Relaxed structures: Fm-3m TiN(100) on I-4 Ni3P(110)

3 cells of TiN(100) on 1 of Ni3P(110), with [001] along [001]; the film is strained by +2.0% and −1.5% in the plane and +0.1% along its normal. The learned potential PET-MAD placed the film on the substrate, for up to three pairs of terminations. DFT then relaxed up to 6 Å on each side of the interface, with the rest of the substrate held and the rest of the film rigid, and the same atoms of each slab alone.

The strained slab of Fm-3m TiN(100) alone (18 N and 18 Ti atoms), relaxed in r2SCAN+rVV10:
36
Lattice="4.317 0 0 2.1585 6.2539 0 0 0 24" pbc="T T F"
N 0.721 1.541 6.686
N 2.88 3.626 6.686
N 5.038 5.711 6.685
Ti 2.88 1.541 6.855
Ti 5.037 3.626 6.855
Ti 2.879 5.711 6.855
N 2.88 1.542 8.827
N 5.038 3.626 8.827
N 2.879 5.711 8.827
Ti 0.721 1.542 8.872
Ti 2.88 3.626 8.872
Ti 5.038 5.711 8.872
Ti 2.88 1.541 10.922
Ti 5.038 3.626 10.922
Ti 2.88 5.711 10.922
N 0.721 1.542 10.975
N 2.879 3.626 10.975
N 5.038 5.711 10.975
N 2.881 1.542 13.043
N 5.04 3.626 13.043
N 2.881 5.711 13.043
Ti 0.72 1.542 13.073
Ti 2.878 3.627 13.073
Ti 5.037 5.712 13.073
N 0.723 1.54 15.172
Ti 2.88 1.54 15.151
N 2.881 3.625 15.172
Ti 5.038 3.625 15.151
Ti 2.88 5.709 15.151
N 5.04 5.709 15.172
Ti 0.724 1.54 17.151
Ti 2.882 3.624 17.151
Ti 5.041 5.709 17.151
N 2.883 1.542 17.331
N 5.042 3.626 17.331
N 2.883 5.711 17.331
